Relaxed structures from a DFT study of gaseous B(CF3); name: (trifluoromethyl)boron

They can include metastable forms and fragments. An ion may have rearranged or come apart. Learned potentials proposed many of the starting structures.

The neutral form of B(CF3) (1 B, 1 C and 3 F atoms, singlet), relaxed in ωB97X-D3(BJ):
5
pbc="F F F"
B -1.501 -0.07 0.579
F 0.9 0.418 0.933
C 0.042 0.002 -0.016
F 0.445 -1.209 -0.444
F 0.114 0.859 -1.051

The cation of B(CF3) (1 B, 1 C and 3 F atoms, charge +1, doublet), relaxed in ωB97X-D3(BJ):
5
pbc="F F F"
B -1.485 -0.088 0.584
F 0.87 0.432 0.937
C 0.119 0.007 -0.047
F 0.43 -1.204 -0.43
F 0.066 0.853 -1.044

The anion of B(CF3) (1 B, 1 C and 3 F atoms, charge -1, doublet), relaxed in ωB97X-D3(BJ):
5
pbc="F F F"
B -1.547 -0.059 0.587
F 0.977 0.403 0.898
C -0.012 -0.013 0.019
F 0.52 -1.197 -0.471
F 0.062 0.866 -1.033
